Relaxed surfaces of Rh3Ni6Sb7Te5 (P31m)

Miller indices refer to the conventional cell with roughly a = 6.8 Å, c = 11.1 Å. A slab's termination, or an adsorbate's site, needn't be the most stable one. Unless it was free, the lattice is the bulk crystal's, which may come from another functional.

A (0001) slab (6 Ni, 3 Rh, 7 Sb and 5 Te atoms), relaxed in RPBE with the first 12 atoms held:
21
Lattice="6.7421 0 0 -3.3711 5.8388 0 0 0 22.5146" pbc="T T F"
Sb 0 0 5.906
Te 3.371 1.946 5.933
Te 0 3.893 5.933
Ni 2.255 0 7.231
Ni -1.128 1.953 7.231
Ni 2.243 3.886 7.231
Sb 4.54 0 8.531
Sb 1.101 1.907 8.531
Sb -2.27 3.932 8.531
Rh 2.292 0 10.036
Rh -1.146 1.985 10.036
Rh 2.225 3.854 10.036
Sb 0 0 11.454
Sb 3.371 1.946 11.547
Sb 0 3.893 11.547
Ni 2.235 0 12.85
Ni -1.117 1.935 12.85
Ni 2.254 3.904 12.85
Te 4.501 0 14.136
Te 1.121 1.941 14.136
Te -2.25 3.898 14.136

A (0001) slab with C added as an adsorbate (1 C, 6 Ni, 3 Rh, 7 Sb and 5 Te atoms), relaxed in RPBE with the first 12 atoms held:
22
Lattice="6.7421 0 0 -3.3711 5.8388 0 0 0 22.5146" pbc="T T F"
Te 4.501 0 5.89
Te 1.12 1.941 5.89
Te -2.251 3.898 5.89
Ni 2.236 0 7.174
Ni -1.118 1.936 7.174
Ni 2.253 3.902 7.174
Sb 3.371 1.946 8.482
Sb 0 3.893 8.482
Sb 0 0 8.575
Rh 2.292 0 9.979
Rh -1.146 1.985 9.979
Rh 2.225 3.854 9.979
Sb 4.518 0.038 11.496
Sb 1.08 1.867 11.456
Sb -2.226 3.928 11.492
Ni 2.223 3.836 12.672
Ni -1.112 5.811 12.85
Ni 5.597 1.949 12.851
Sb 3.353 5.811 14.22
Te 3.34 1.953 14.254
Te 0.003 3.873 14.271
C 2.24 3.906 14.588

A (0001) slab with C added as an adsorbate (1 C, 6 Ni, 3 Rh, 7 Sb and 5 Te atoms), relaxed in RPBE with the first 12 atoms held:
22
Lattice="6.7421 0 0 -3.3711 5.8388 0 0 0 22.5146" pbc="T T F"
Te 4.501 0 5.89
Te 1.12 1.941 5.89
Te -2.251 3.898 5.89
Ni 2.236 0 7.174
Ni -1.118 1.936 7.174
Ni 2.253 3.902 7.174
Sb 3.371 1.946 8.482
Sb 0 3.893 8.482
Sb 0 0 8.575
Rh 2.292 0 9.979
Rh -1.146 1.985 9.979
Rh 2.225 3.854 9.979
Sb 1.1 1.906 11.398
Sb 4.483 3.872 11.506
Sb 1.112 5.818 11.506
Ni 2.194 3.799 12.778
Ni 1.969 0.015 12.909
Ni -0.972 1.713 12.909
C 0.166 0.288 13.484
Te 3.418 1.888 14.114
Te -0.074 3.904 14.114
Sb 2.833 4.907 15.045

A (0001) slab (6 Ni, 3 Rh, 7 Sb and 5 Te atoms), relaxed in RPBE with the first 12 atoms held:
21
Lattice="6.7421 0 0 -3.3711 5.8388 0 0 0 22.5146" pbc="T T F"
Te 4.501 0 5.89
Te 1.12 1.941 5.89
Te -2.251 3.898 5.89
Ni 2.236 0 7.174
Ni -1.118 1.936 7.174
Ni 2.253 3.902 7.174
Sb 3.371 1.946 8.482
Sb 0 3.893 8.482
Sb 0 0 8.575
Rh 2.292 0 9.979
Rh -1.146 1.985 9.979
Rh 2.225 3.854 9.979
Sb 4.545 0.002 11.507
Sb 1.099 1.904 11.514
Sb -2.271 3.937 11.507
Ni 5.609 1.961 12.796
Ni 2.241 3.881 12.797
Ni -1.107 5.838 12.796
Sb 0.001 0.002 14.112
Te 3.373 1.946 14.103
Te -0.001 3.894 14.103

A (0001) slab with CH3 added as an adsorbate (1 C, 3 H, 6 Ni, 3 Rh, 7 Sb and 5 Te atoms), relaxed in RPBE with the first 12 atoms held:
25
Lattice="6.7421 0 0 -3.3711 5.8388 0 0 0 22.5146" pbc="T T F"
Te 4.501 0 5.89
Te 1.12 1.941 5.89
Te -2.251 3.898 5.89
Ni 2.236 0 7.174
Ni -1.118 1.936 7.174
Ni 2.253 3.902 7.174
Sb 3.371 1.946 8.482
Sb 0 3.893 8.482
Sb 0 0 8.575
Rh 2.292 0 9.979
Rh -1.146 1.985 9.979
Rh 2.225 3.854 9.979
Sb 4.507 0 11.457
Sb 1.118 1.936 11.457
Sb -2.254 3.903 11.457
Ni 2.264 0 12.794
Ni -1.132 1.96 12.794
Ni 2.239 3.878 12.794
Sb 0 0 13.961
Te 3.371 1.946 14.084
Te 0 3.893 14.084
C 0 0 16.164
H 5.701 0 16.504
H 0.521 0.902 16.504
H -2.85 4.937 16.504

A (0001) slab with CH3 added as an adsorbate (1 C, 3 H, 6 Ni, 3 Rh, 7 Sb and 5 Te atoms), relaxed in RPBE with the first 12 atoms held:
25
Lattice="6.7421 0 0 -3.3711 5.8388 0 0 0 22.5146" pbc="T T F"
Te 4.501 0 5.89
Te 1.12 1.941 5.89
Te -2.251 3.898 5.89
Ni 2.236 0 7.174
Ni -1.118 1.936 7.174
Ni 2.253 3.902 7.174
Sb 3.371 1.946 8.482
Sb 0 3.893 8.482
Sb 0 0 8.575
Rh 2.292 0 9.979
Rh -1.146 1.985 9.979
Rh 2.225 3.854 9.979
Sb 4.557 0.017 11.471
Sb 1.107 1.884 11.471
Sb 4.449 3.938 11.471
Ni 2.256 0.024 12.814
Ni 5.594 1.942 12.814
Ni 2.263 3.873 12.814
Te 0 3.893 14.016
Sb 0 0 14.101
Te 3.371 1.946 14.125
C 0 3.893 16.228
H -0.589 3.029 16.553
H 1.042 3.815 16.553
H -0.454 4.834 16.553
